Relaxed structures: P21/m ZrSe3(101) on P31c Si3N4(10-10)

2 cells of ZrSe3(101) on 2 of Si3N4(10-10), with [010] along [1-210]; the film is strained by +2.9% and −2.9% in the plane and +0.5% along its normal. The learned potential PET-MAD placed the film on the substrate, for up to three pairs of terminations. DFT then relaxed up to 6 Å on each side of the interface, with the rest of the substrate held and the rest of the film rigid, and the same atoms of each slab alone.

The interface (96 N, 60 Se, 72 Si and 20 Zr atoms), relaxed in r2SCAN+rVV10:
248
Lattice="0 7.7442 0 -11.2272 0 0 0 0 56" pbc="T T F"
Si -5.657 0.753 6.967
Si -0.044 0.753 6.967
N -9.63 1.053 7.109
N -4.016 1.053 7.109
N -9.039 3.832 7.244
N -3.425 3.832 7.244
N -6.952 1.631 7.439
N -1.338 1.631 7.439
N -11.148 6.882 7.459
N -5.534 6.882 7.459
Si -8.588 2.337 7.591
Si -2.974 2.337 7.591
N -8.276 6.314 7.816
N -2.663 6.314 7.816
Si -9.547 7.311 8.069
Si -3.933 7.311 8.069
Si -8.569 4.718 8.559
Si -2.955 4.718 8.559
Si -6.773 6.425 8.578
Si -1.159 6.425 8.578
Si -6.821 1.581 9.257
Si -1.208 1.581 9.257
N -6.881 4.861 9.255
N -1.267 4.861 9.255
N -8.334 2.305 9.408
N -2.721 2.305 9.408
N -11.06 2.429 9.746
N -5.447 2.429 9.746
N -9.642 7.73 9.739
N -4.028 7.73 9.739
N -6.766 7.704 9.752
N -1.152 7.704 9.752
N -9.76 4.974 9.872
N -4.146 4.974 9.872
Si -5.645 4.106 10.184
Si -0.031 4.106 10.184
Si -9.627 1.611 10.27
Si -4.014 1.611 10.27
Si -9.611 6.413 10.822
Si -3.997 6.413 10.822
Si -6.785 7.4 11.425
Si -1.172 7.4 11.425
N -11.004 6.506 11.844
N -8.209 6.502 11.821
N -5.39 6.506 11.844
N -2.595 6.502 11.821
N -5.929 3.872 11.916
N -0.316 3.872 11.916
N -9.697 1.687 11.992
N -4.083 1.687 11.992
N -6.89 1.158 12.297
N -1.277 1.158 12.297
Si -5.615 2.301 12.567
Si -0.001 2.301 12.567
Si -5.615 5.221 12.951
Si -0.001 5.221 12.951
Si -8.422 1.349 13.117
Si -2.808 1.349 13.117
Si -8.422 6.173 13.501
Si -2.808 6.173 13.501
N -9.697 5.03 13.771
N -4.083 5.03 13.771
N -6.89 5.559 14.076
N -1.277 5.559 14.076
N -8.736 0 14.152
N -3.123 0 14.152
N -8.203 2.628 14.274
N -2.589 2.628 14.274
N -11.009 2.664 14.253
N -5.396 2.664 14.253
Si -9.587 3.558 14.688
Si -3.973 3.558 14.688
Si -6.78 2.557 15.266
Si -1.166 2.557 15.266
Si -8.422 0.222 15.838
Si -2.808 0.222 15.838
Si -6.78 5.501 15.809
Si -1.166 5.501 15.809
N -6.89 1.028 16.082
N -1.277 1.028 16.082
N -9.584 3.872 16.387
N -6.777 3.872 16.387
N -3.97 3.872 16.387
N -1.163 3.872 16.387
N -11.009 6.324 16.408
N -8.203 6.324 16.366
N -5.396 6.324 16.408
N -2.589 6.324 16.366
N -9.697 1.028 16.692
N -4.083 1.028 16.692
Si -5.615 0.222 16.937
Si -0.001 0.222 16.937
Si -9.587 5.501 16.965
Si -3.973 5.501 16.965
Si -9.587 2.557 17.509
Si -3.973 2.557 17.509
Si -6.78 3.558 18.087
Si -1.166 3.558 18.087
N -11.009 2.628 18.5
N -5.396 2.628 18.5
N -8.203 2.664 18.521
N -2.589 2.664 18.521
N -5.929 0 18.623
N -0.316 0 18.623
N -9.697 5.559 18.698
N -4.083 5.559 18.698
N -6.89 5.03 19.003
N -1.277 5.03 19.003
Si -5.615 6.173 19.274
Si -0.001 6.173 19.274
Si -5.615 1.349 19.658
Si -0.001 1.349 19.658
Si -8.422 5.221 19.823
Si -2.808 5.221 19.823
Si -8.422 2.301 20.207
Si -2.808 2.301 20.207
N -9.697 1.158 20.478
N -4.083 1.158 20.478
N -6.864 1.719 20.793
N -1.255 1.729 20.784
N -8.709 3.885 20.888
N -3.109 3.884 20.893
N -2.588 6.505 20.942
N -11.012 6.496 20.951
N -8.188 6.5 20.951
N -5.405 6.508 20.96
Si -9.587 7.397 21.349
Si -3.982 7.407 21.369
Si -1.189 6.416 21.949
Si -6.794 6.422 21.987
Si -6.8 1.633 22.526
Si -1.211 1.641 22.51
Si -8.421 4.117 22.605
Si -2.858 4.113 22.62
N -1.351 4.974 22.93
N -1.217 0.003 23.003
N -8.231 2.452 23.025
N -6.938 4.985 22.966
N -9.58 7.717 23.012
N -3.972 7.721 23.037
N -6.833 0.007 23.063
N -2.643 2.446 23.059
N -5.537 2.333 23.445
N -11.124 2.365 23.362
Si -9.582 1.591 23.524
N -9.668 4.876 23.523
Si -4.002 1.586 23.602
N -4.068 4.892 23.57
Si -0.099 4.724 24.166
Si -9.572 6.456 24.203
Si -3.972 6.476 24.249
Si -5.731 4.718 24.279
Si -6.785 7.34 24.749
Si -1.172 7.322 24.669
N -11.112 6.303 24.925
N -5.492 6.334 25.009
Si -0.093 2.234 25.137
N -9.704 1.613 25.274
Si -5.765 2.278 25.266
N -8.349 6.859 25.324
N -2.724 6.915 25.338
N -4.133 1.589 25.363
N -1.202 1.059 25.562
N -0.47 3.789 25.574
N -6.099 3.826 25.663
N -6.888 1.049 25.759
Si -2.823 0.773 26.021
Si -8.56 0.67 26.064
Se -10.839 3.699 27.522
Se -10.254 0.008 27.698
Se -2.699 5.041 27.987
Se -2.629 1.106 28.258
Se -6.171 4.909 28.491
Se -6.136 1.072 28.585
Zr -4.261 3.147 29.113
Zr -4.262 6.841 29.207
Zr -0.579 4.93 29.716
Zr -0.233 1.302 29.79
Se -9.748 6.869 29.8
Se -9.703 3.192 29.884
Se -5.223 1.182 30.779
Se -5.338 4.999 30.794
Se -2.094 3.066 30.881
Se -2.028 7.004 30.865
Se -8.033 3.134 32.274
Se -7.997 7.011 32.291
Se -10.952 1.203 32.533
Se -10.971 5.091 32.511
Se -3.31 1.164 33.606
Se -3.31 5.036 33.606
Zr -1.327 3.146 33.655
Zr -1.327 7.018 33.655
Zr -8.634 1.192 34.174
Se -6.649 3.181 34.208
Zr -8.634 5.064 34.174
Se -6.649 7.054 34.208
Se -10.23 3.13 35.312
Se -10.23 7.002 35.312
Se -1.97 1.252 35.534
Se -1.97 5.125 35.534
Se -4.987 3.093 36.749
Se -4.987 6.965 36.749
Se -7.935 1.21 36.971
Se -7.935 5.082 36.971
Se -0.286 1.164 38.058
Zr -9.531 3.146 38.107
Se -0.286 5.036 38.058
Zr -9.531 7.018 38.107
Zr -5.611 1.192 38.627
Zr -5.611 5.064 38.627
Se -3.625 3.181 38.661
Se -3.625 7.054 38.661
Se -7.207 3.13 39.764
Se -7.207 7.002 39.764
Se -10.174 1.252 39.987
Se -10.174 5.125 39.987
Se -1.963 3.093 41.202
Se -1.963 6.965 41.202
Se -4.911 1.21 41.423
Se -4.911 5.082 41.423
Se -8.49 1.164 42.511
Se -8.49 5.036 42.511
Zr -6.508 3.146 42.56
Zr -6.508 7.018 42.56
Zr -2.587 1.192 43.079
Se -0.602 3.181 43.114
Zr -2.587 5.064 43.079
Se -0.602 7.054 43.114
Se -4.184 3.135 44.217
Se -4.184 7.007 44.217
Se -7.134 1.222 44.418
Se -7.134 5.094 44.418
Se -10.016 3.145 45.728
Se -10.016 7.017 45.728
Se -1.894 1.205 45.843
Se -1.894 5.077 45.843
Se -5.443 1.202 47.04
Se -5.443 5.074 47.04
Zr -3.451 3.142 47.056
Zr -3.451 7.014 47.056
Zr -10.94 1.207 47.472
Zr -10.94 5.079 47.472
Se -8.928 3.142 47.812
Se -8.928 7.014 47.812
Se -1.115 3.14 48.71
Se -1.115 7.012 48.71
Se -4.056 1.209 48.93
Se -4.056 5.081 48.93

The strained slab of P21/m ZrSe3(101) alone (60 Se and 20 Zr atoms), relaxed in r2SCAN+rVV10:
80
Lattice="0 7.7442 0 -11.2272 0 0 0 0 34.56" pbc="T T F"
Se -11.087 3.165 6.727
Se -11.087 7.037 6.727
Se -2.749 1.231 6.941
Se -2.749 5.103 6.941
Se -6.172 1.229 7.837
Se -6.171 5.101 7.836
Zr -4.159 3.167 8.181
Zr -4.159 7.039 8.181
Zr -0.434 1.232 8.608
Se -9.669 3.171 8.596
Zr -0.434 5.104 8.608
Se -9.669 7.043 8.596
Se -1.987 3.167 9.827
Se -1.987 7.039 9.827
Se -5.092 1.234 9.924
Se -5.093 5.106 9.923
Se -7.984 3.144 11.227
Se -7.984 7.016 11.227
Se -10.913 1.233 11.428
Se -10.913 5.105 11.428
Se -3.266 1.192 12.523
Se -3.266 5.064 12.523
Zr -1.284 3.174 12.573
Zr -1.284 7.046 12.573
Zr -8.59 1.22 13.092
Se -6.605 3.21 13.126
Zr -8.59 5.092 13.092
Se -6.605 7.082 13.126
Se -10.187 3.159 14.23
Se -10.187 7.031 14.23
Se -1.926 1.281 14.452
Se -1.926 5.153 14.452
Se -4.943 3.122 15.667
Se -4.943 6.994 15.667
Se -7.891 1.238 15.889
Se -7.891 5.11 15.889
Se -0.242 1.192 16.976
Zr -9.487 3.174 17.025
Se -0.242 5.064 16.976
Zr -9.487 7.046 17.025
Zr -5.567 1.22 17.544
Zr -5.567 5.092 17.544
Se -3.581 3.21 17.579
Se -3.581 7.082 17.579
Se -7.163 3.159 18.682
Se -7.163 7.031 18.682
Se -10.13 1.281 18.905
Se -10.13 5.153 18.905
Se -1.919 3.122 20.12
Se -1.919 6.994 20.12
Se -4.867 1.238 20.341
Se -4.867 5.11 20.341
Se -8.446 1.192 21.429
Se -8.446 5.064 21.429
Zr -6.464 3.174 21.478
Zr -6.464 7.046 21.478
Zr -2.543 1.22 21.997
Se -0.558 3.21 22.032
Zr -2.543 5.092 21.997
Se -0.558 7.082 22.032
Se -4.14 3.163 23.134
Se -4.14 7.035 23.134
Se -7.09 1.25 23.336
Se -7.09 5.122 23.336
Se -9.972 3.173 24.646
Se -9.972 7.045 24.646
Se -1.85 1.234 24.761
Se -1.85 5.106 24.761
Se -5.399 1.231 25.957
Zr -3.408 3.17 25.973
Se -5.399 5.103 25.957
Zr -3.408 7.042 25.973
Zr -10.896 1.235 26.39
Zr -10.896 5.107 26.39
Se -8.884 3.17 26.729
Se -8.884 7.043 26.729
Se -1.071 3.168 27.627
Se -1.071 7.04 27.627
Se -4.013 1.237 27.848
Se -4.013 5.109 27.848

The interface (96 N, 60 Se, 72 Si and 20 Zr atoms), relaxed in r2SCAN+rVV10:
248
Lattice="0 7.7442 0 -11.2272 0 0 0 0 57.6" pbc="T T F"
N -10.384 6.242 6.872
N -4.771 6.242 6.872
N -9.709 1.291 7.055
N -4.096 1.291 7.055
N -8.443 3.973 7.453
N -2.829 3.973 7.453
Si -10.549 0.008 7.563
Si -4.936 0.008 7.563
Si -9.388 5.329 7.755
Si -3.775 5.329 7.755
Si -9.474 2.566 8.064
Si -3.86 2.566 8.064
Si -7.068 3.574 8.722
Si -1.454 3.574 8.722
N -11.09 2.799 8.959
N -5.476 2.799 8.959
N -5.782 0 9.105
N -0.168 0 9.105
N -8.212 2.407 9.262
N -2.599 2.407 9.262
N -9.683 5.553 9.428
N -4.07 5.553 9.428
N -6.954 5.07 9.627
N -1.34 5.07 9.627
Si -5.631 6.179 9.882
Si -0.017 6.179 9.882
Si -5.647 1.431 10.15
Si -0.034 1.431 10.15
Si -8.431 5.232 10.545
Si -2.817 5.232 10.545
Si -8.442 2.238 10.912
Si -2.828 2.238 10.912
N -9.784 1.181 11.124
N -4.171 1.181 11.124
N -6.88 1.651 11.411
N -1.266 1.651 11.411
N -8.733 3.848 11.515
N -3.12 3.848 11.515
N -11.046 6.541 11.57
N -5.433 6.541 11.57
N -8.233 6.516 11.664
N -2.62 6.516 11.664
Si -9.64 7.454 12.026
Si -4.027 7.454 12.026
Si -6.78 6.429 12.612
Si -1.166 6.429 12.612
Si -6.78 1.629 13.155
Si -1.166 1.629 13.155
Si -8.422 4.094 13.183
Si -2.808 4.094 13.183
N -6.89 4.9 13.428
N -1.277 4.9 13.428
N -9.584 0 13.733
N -6.777 0 13.733
N -3.97 0 13.733
N -1.163 0 13.733
N -8.203 2.452 13.712
N -2.589 2.452 13.712
N -11.009 2.452 13.754
N -5.396 2.452 13.754
N -9.697 4.9 14.038
N -4.083 4.9 14.038
Si -9.587 1.629 14.311
Si -3.973 1.629 14.311
Si -5.615 4.094 14.283
Si -0.001 4.094 14.283
Si -9.587 6.429 14.854
Si -3.973 6.429 14.854
Si -6.78 7.431 15.433
Si -1.166 7.431 15.433
N -11.009 6.5 15.846
N -5.396 6.5 15.846
N -8.203 6.536 15.867
N -2.589 6.536 15.867
N -9.697 1.687 16.044
N -4.083 1.687 16.044
N -5.929 3.872 15.969
N -0.316 3.872 15.969
N -6.89 1.158 16.349
N -1.277 1.158 16.349
Si -5.615 2.301 16.62
Si -0.001 2.301 16.62
Si -5.615 5.221 17.003
Si -0.001 5.221 17.003
Si -8.422 1.349 17.169
Si -2.808 1.349 17.169
Si -8.422 6.173 17.553
Si -2.808 6.173 17.553
N -9.697 5.03 17.824
N -4.083 5.03 17.824
N -6.89 5.559 18.129
N -1.277 5.559 18.129
N -8.736 0 18.204
N -3.123 0 18.204
N -8.203 2.628 18.327
N -2.589 2.628 18.327
N -11.009 2.664 18.306
N -5.396 2.664 18.306
Si -9.587 3.558 18.74
Si -3.973 3.558 18.74
Si -6.78 2.557 19.318
Si -1.166 2.557 19.318
Si -8.422 0.222 19.89
Si -2.808 0.222 19.89
Si -6.78 5.501 19.861
Si -1.166 5.501 19.861
N -6.89 1.028 20.134
N -1.277 1.028 20.134
N -9.584 3.872 20.44
N -6.777 3.872 20.44
N -3.97 3.872 20.44
N -1.163 3.872 20.44
N -8.203 6.324 20.419
N -2.589 6.324 20.419
N -11.009 6.324 20.461
N -5.396 6.324 20.461
N -9.697 1.028 20.745
N -4.083 1.028 20.745
Si -5.615 0.222 20.989
Si -0.001 0.222 20.989
Si -9.587 5.501 21.018
Si -3.973 5.501 21.018
Si -3.978 2.564 21.54
Si -9.622 2.559 21.571
Si -6.831 3.552 22.118
Si -1.19 3.599 22.167
N -5.428 2.627 22.494
N -11.036 2.646 22.577
N -8.246 2.669 22.599
N -2.614 2.681 22.564
N -0.273 0.011 22.7
N -4.07 5.541 22.723
N -5.946 7.702 22.651
N -9.692 5.537 22.797
N -6.945 5.032 22.971
N -1.298 5.071 23.119
Si -5.631 6.092 23.231
Si -11.212 6.188 23.404
Si -5.636 1.34 23.595
Si -0.021 1.366 23.754
Si -8.381 5.283 23.935
Si -2.846 5.301 23.946
Si -2.868 2.317 24.235
Si -8.42 2.346 24.29
N -4.163 1.166 24.494
N -9.721 1.25 24.637
N -6.869 1.682 24.741
N -1.338 1.719 24.833
N -3.162 3.892 24.917
N -5.392 6.207 24.895
N -8.126 6.643 25.017
N -8.478 3.909 25.051
N -11.003 6.569 25.088
N -2.707 6.609 25.123
Si -4.232 7.401 25.387
Si -9.574 7.474 25.508
Si -6.654 6.491 26.026
Si -1.213 6.473 26.175
Si -6.377 1.519 26.343
Si -1.598 1.407 26.536
Si -2.419 3.903 26.47
N -5.555 0.09 26.656
Si -7.999 3.991 26.728
N -1.333 4.993 26.925
N -1.133 0.031 27.214
N -2.671 2.447 27.183
N -7.109 5.38 27.213
N -7.164 2.572 27.298
Se -9.409 0.035 27.815
Se -9.776 3.942 28.158
Zr -7.944 5.829 29.152
Zr -8.059 2.103 29.252
Se -6.154 0.076 29.605
Se -2.016 0.82 29.81
Se -1.969 4.807 29.78
Se -6.265 3.87 30.115
Se -8.024 0.101 31.11
Se -8.331 4.049 31.309
Se -3.399 1.006 31.712
Se -3.369 4.852 31.683
Zr -1.469 2.865 31.767
Zr -1.464 6.762 31.793
Se -10.991 0.961 32.673
Se -11.022 4.819 32.689
Se -5.211 0.911 34.1
Se -5.205 4.785 34.101
Se -2.227 2.886 34.401
Se -2.231 6.759 34.409
Se -9.862 2.845 35.432
Se -9.862 6.717 35.432
Zr -0.617 0.955 35.481
Zr -0.617 4.827 35.481
Se -6.523 0.991 36.035
Zr -4.538 2.873 36.001
Se -6.523 4.863 36.035
Zr -4.538 6.745 36.001
Se -2.942 0.94 37.139
Se -2.942 4.812 37.139
Se -11.202 2.934 37.361
Se -11.202 6.806 37.361
Se -8.185 0.903 38.576
Se -8.185 4.775 38.576
Se -5.237 2.891 38.797
Se -5.237 6.763 38.797
Zr -3.641 0.955 39.934
Se -1.659 2.845 39.885
Zr -3.641 4.827 39.934
Se -1.659 6.717 39.885
Se -9.547 0.991 40.488
Zr -7.561 2.873 40.453
Se -9.547 4.863 40.488
Zr -7.561 6.745 40.453
Se -5.965 0.94 41.591
Se -5.965 4.812 41.591
Se -2.999 2.934 41.813
Se -2.999 6.806 41.813
Se -11.209 0.903 43.029
Se -11.209 4.775 43.029
Se -8.261 2.891 43.25
Se -8.261 6.763 43.25
Se -4.682 2.845 44.338
Se -4.682 6.717 44.338
Zr -6.664 0.955 44.387
Zr -6.664 4.827 44.387
Se -1.343 0.991 44.94
Zr -10.585 2.873 44.906
Se -1.343 4.863 44.94
Zr -10.585 6.745 44.906
Se -8.988 0.944 46.043
Se -8.988 4.816 46.043
Se -6.038 2.903 46.245
Se -6.038 6.775 46.245
Se -3.156 0.954 47.555
Se -3.156 4.826 47.555
Se -0.051 2.887 47.669
Se -0.051 6.759 47.669
Zr -9.72 0.951 48.882
Se -7.729 2.884 48.866
Zr -9.72 4.823 48.882
Se -7.729 6.756 48.866
Zr -2.232 2.889 49.299
Zr -2.232 6.761 49.299
Se -4.244 0.952 49.638
Se -4.244 4.824 49.638
Se -0.83 0.949 50.536
Se -0.83 4.821 50.536
Se -9.116 2.89 50.757
Se -9.116 6.762 50.757

The interface (96 N, 60 Se, 72 Si and 20 Zr atoms), relaxed in r2SCAN+rVV10:
248
Lattice="0 7.7442 0 -11.2272 0 0 0 0 60.48" pbc="T T F"
Si -5.657 0.753 7.129
Si -0.044 0.753 7.129
N -9.63 1.053 7.271
N -4.016 1.053 7.271
N -9.039 3.832 7.406
N -3.425 3.832 7.406
N -6.952 1.631 7.601
N -1.338 1.631 7.601
N -11.148 6.882 7.62
N -5.534 6.882 7.62
Si -8.588 2.337 7.753
Si -2.974 2.337 7.753
N -8.276 6.314 7.977
N -2.663 6.314 7.977
Si -9.547 7.311 8.231
Si -3.933 7.311 8.231
Si -8.569 4.718 8.721
Si -2.955 4.718 8.721
Si -6.773 6.425 8.74
Si -1.159 6.425 8.74
Si -6.821 1.581 9.419
Si -1.208 1.581 9.419
N -6.881 4.861 9.416
N -1.267 4.861 9.416
N -8.334 2.305 9.57
N -2.721 2.305 9.57
N -11.06 2.429 9.908
N -5.447 2.429 9.908
N -9.642 7.73 9.901
N -6.766 7.704 9.914
N -4.028 7.73 9.901
N -1.152 7.704 9.914
N -9.76 4.974 10.034
N -4.146 4.974 10.034
Si -5.645 4.106 10.346
Si -0.031 4.106 10.346
Si -9.627 1.611 10.432
Si -4.014 1.611 10.432
Si -9.611 6.413 10.984
Si -3.997 6.413 10.984
Si -6.785 7.4 11.587
Si -1.172 7.4 11.587
N -11.004 6.506 12.006
N -8.209 6.502 11.983
N -5.39 6.506 12.006
N -2.595 6.502 11.983
N -5.929 3.872 12.078
N -0.316 3.872 12.078
N -9.697 1.687 12.153
N -4.083 1.687 12.153
N -6.89 1.158 12.458
N -1.277 1.158 12.458
Si -5.615 2.301 12.729
Si -0.001 2.301 12.729
Si -5.615 5.221 13.113
Si -0.001 5.221 13.113
Si -8.422 1.349 13.278
Si -2.808 1.349 13.278
Si -8.422 6.173 13.662
Si -2.808 6.173 13.662
N -9.697 5.03 13.933
N -4.083 5.03 13.933
N -6.89 5.559 14.238
N -1.277 5.559 14.238
N -8.736 0 14.313
N -3.123 0 14.313
N -8.203 2.628 14.436
N -2.589 2.628 14.436
N -11.009 2.664 14.415
N -5.396 2.664 14.415
Si -9.587 3.558 14.849
Si -3.973 3.558 14.849
Si -6.78 2.557 15.428
Si -1.166 2.557 15.428
Si -8.422 0.222 15.999
Si -2.808 0.222 15.999
Si -6.78 5.501 15.971
Si -1.166 5.501 15.971
N -6.89 1.028 16.244
N -1.277 1.028 16.244
N -9.584 3.872 16.549
N -6.777 3.872 16.549
N -3.97 3.872 16.549
N -1.163 3.872 16.549
N -8.203 6.324 16.528
N -2.589 6.324 16.528
N -11.009 6.324 16.57
N -5.396 6.324 16.57
N -9.697 1.028 16.854
N -4.083 1.028 16.854
Si -5.615 0.222 17.099
Si -0.001 0.222 17.099
Si -9.587 5.501 17.127
Si -3.973 5.501 17.127
Si -9.587 2.557 17.67
Si -3.973 2.557 17.67
Si -6.78 3.558 18.249
Si -1.166 3.558 18.249
N -11.009 2.628 18.662
N -5.396 2.628 18.662
N -8.203 2.664 18.683
N -2.589 2.664 18.683
N -5.929 0 18.785
N -0.316 0 18.785
N -9.697 5.559 18.86
N -4.083 5.559 18.86
N -6.89 5.03 19.165
N -1.277 5.03 19.165
Si -5.615 6.173 19.436
Si -0.001 6.173 19.436
Si -5.615 1.349 19.819
Si -0.001 1.349 19.819
Si -8.422 5.221 19.985
Si -2.808 5.221 19.985
Si -8.422 2.301 20.369
Si -2.808 2.301 20.369
N -9.697 1.158 20.64
N -4.083 1.158 20.64
N -6.867 1.72 20.948
N -1.258 1.714 20.954
N -8.716 3.885 21.048
N -3.09 3.883 21.062
N -11.018 6.503 21.119
N -8.19 6.51 21.095
N -5.399 6.51 21.117
N -2.578 6.502 21.114
Si -9.589 7.399 21.512
Si -3.975 7.403 21.524
Si -6.799 6.423 22.128
Si -1.182 6.414 22.139
Si -6.813 1.626 22.675
Si -1.199 1.631 22.682
Si -8.434 4.117 22.767
Si -2.829 4.118 22.789
N -6.943 4.986 23.089
N -1.331 4.986 23.133
N -6.83 0.001 23.203
N -1.21 0 23.216
N -8.242 2.446 23.183
N -2.632 2.442 23.223
N -9.575 7.713 23.176
N -3.951 7.718 23.197
N -11.134 2.333 23.551
N -5.528 2.313 23.569
Si -9.596 1.586 23.697
Si -4.008 1.593 23.716
N -9.673 4.885 23.688
N -4.067 4.875 23.715
Si -5.758 4.732 24.41
Si -0.09 4.721 24.407
Si -3.966 6.449 24.383
Si -9.548 6.456 24.369
Si -6.756 7.344 24.888
Si -1.112 7.324 24.886
N -5.474 6.336 25.135
N -11.06 6.328 25.155
Si -5.802 2.324 25.384
Si -0.082 2.308 25.359
N -9.709 1.61 25.452
N -4.141 1.652 25.537
N -8.32 6.868 25.477
N -2.714 6.91 25.495
N -6.209 3.842 25.737
N -0.422 3.835 25.8
N -6.848 1.057 25.874
N -1.19 1.077 25.86
Si -2.837 0.784 25.986
Si -8.492 0.705 26.145
Se -9.693 4.261 28.005
Se -9.631 0.444 28.179
Se -7.91 4.292 29.662
Se -7.91 0.401 29.791
Zr -9.851 2.442 30.126
Zr -9.851 6.119 30.118
Se -0.224 0.411 30.985
Se -0.29 4.288 31.076
Se -6.072 0.399 32.393
Se -6.041 4.271 32.383
Se -8.968 2.374 32.688
Se -8.971 6.2 32.683
Zr -10.608 0.422 33.74
Se -1.36 2.331 33.729
Se -1.361 6.234 33.728
Zr -10.632 4.295 33.773
Se -4.641 0.407 34.255
Zr -6.631 2.343 34.291
Se -4.646 4.279 34.277
Zr -6.631 6.203 34.29
Se -8.247 0.39 35.41
Se -8.247 4.262 35.41
Se -11.214 2.384 35.632
Se -11.214 6.256 35.632
Se -3.004 0.353 36.847
Se -3.004 4.225 36.847
Se -5.952 2.341 37.069
Se -5.952 6.214 37.069
Zr -7.548 0.405 38.206
Se -9.53 2.296 38.157
Zr -7.548 4.277 38.206
Se -9.53 6.168 38.157
Zr -3.628 2.323 38.725
Zr -3.628 6.195 38.725
Se -1.642 0.441 38.759
Se -1.642 4.313 38.759
Se -5.224 0.39 39.863
Se -5.224 4.262 39.863
Se -8.19 2.384 40.085
Se -8.19 6.256 40.085
Se -11.207 0.353 41.3
Se -11.207 4.225 41.3
Se -2.928 2.341 41.522
Se -2.928 6.214 41.522
Se -6.507 2.296 42.609
Se -6.507 6.168 42.609
Zr -4.525 0.405 42.658
Zr -4.525 4.277 42.658
Se -9.846 0.441 43.212
Zr -0.604 2.323 43.178
Se -9.846 4.313 43.212
Zr -0.604 6.195 43.178
Se -2.2 0.39 44.316
Se -2.2 4.262 44.316
Se -5.167 2.384 44.538
Se -5.167 6.256 44.538
Se -8.184 0.353 45.753
Se -8.184 4.225 45.753
Se -11.132 2.341 45.974
Se -11.132 6.214 45.974
Zr -1.515 0.399 47.1
Se -3.503 2.331 47.1
Zr -1.515 4.271 47.1
Se -3.503 6.204 47.1
Se -6.781 0.384 47.629
Zr -8.751 2.308 47.625
Se -6.781 4.256 47.629
Zr -8.751 6.18 47.625
Se -10.394 0.381 48.705
Se -10.394 4.253 48.705
Se -2.126 2.337 48.991
Se -2.126 6.209 48.991
Se -7.923 2.315 50.353
Se -7.923 6.188 50.353
Zr -9.544 0.38 51.296
Zr -9.544 4.252 51.296
Se -0.274 2.323 51.677
Se -0.274 6.195 51.677
Se -9.803 2.31 53.305
Se -9.803 6.182 53.305

The strained slab of P21/m ZrSe3(101) alone (60 Se and 20 Zr atoms), relaxed in r2SCAN+rVV10:
80
Lattice="0 7.7442 0 -11.2272 0 0 0 0 38.4" pbc="T T F"
Se -9.585 0.424 6.587
Se -9.586 4.296 6.587
Se -7.874 0.428 8.196
Se -7.874 4.3 8.195
Zr -9.829 2.361 8.607
Zr -9.829 6.233 8.607
Se -0.223 0.427 9.553
Se -0.223 4.299 9.553
Se -6.033 0.405 10.893
Se -6.033 4.277 10.893
Se -8.941 2.363 11.18
Se -8.941 6.235 11.18
Se -1.333 2.358 12.244
Se -1.333 6.23 12.244
Zr -10.591 0.434 12.261
Zr -10.591 4.306 12.261
Se -4.615 0.419 12.763
Zr -6.606 2.346 12.793
Se -4.615 4.291 12.763
Zr -6.606 6.218 12.793
Se -8.212 0.401 13.917
Se -8.212 4.273 13.917
Se -11.178 2.395 14.139
Se -11.178 6.267 14.139
Se -2.968 0.364 15.354
Se -2.968 4.236 15.354
Se -5.916 2.352 15.575
Se -5.916 6.224 15.575
Zr -7.513 0.416 16.712
Se -9.495 2.306 16.663
Zr -7.513 4.288 16.712
Se -9.495 6.178 16.663
Zr -3.592 2.334 17.232
Zr -3.592 6.206 17.232
Se -1.607 0.452 17.266
Se -1.607 4.324 17.266
Se -5.188 0.401 18.369
Se -5.188 4.273 18.369
Se -8.155 2.395 18.592
Se -8.155 6.267 18.592
Se -11.172 0.364 19.807
Se -11.172 4.236 19.807
Se -2.893 2.352 20.028
Se -2.893 6.224 20.028
Se -6.471 2.306 21.116
Se -6.471 6.178 21.116
Zr -4.489 0.416 21.165
Zr -4.489 4.288 21.165
Se -9.81 0.452 21.718
Zr -0.569 2.334 21.684
Se -9.81 4.324 21.718
Zr -0.569 6.206 21.684
Se -2.165 0.401 22.822
Se -2.165 4.273 22.822
Se -5.131 2.395 23.044
Se -5.131 6.267 23.044
Se -8.148 0.364 24.259
Se -8.148 4.236 24.259
Se -11.096 2.352 24.481
Se -11.096 6.224 24.481
Zr -1.48 0.41 25.607
Se -3.468 2.342 25.607
Zr -1.48 4.282 25.607
Se -3.468 6.214 25.607
Se -6.746 0.395 26.136
Zr -8.715 2.319 26.132
Se -6.746 4.267 26.136
Zr -8.715 6.191 26.132
Se -10.359 0.392 27.211
Se -10.359 4.264 27.211
Se -2.091 2.347 27.497
Se -2.091 6.22 27.497
Se -7.888 2.326 28.859
Se -7.888 6.198 28.859
Zr -9.508 0.391 29.802
Zr -9.508 4.263 29.802
Se -0.239 2.334 30.184
Se -0.239 6.206 30.184
Se -9.768 2.321 31.811
Se -9.768 6.193 31.811
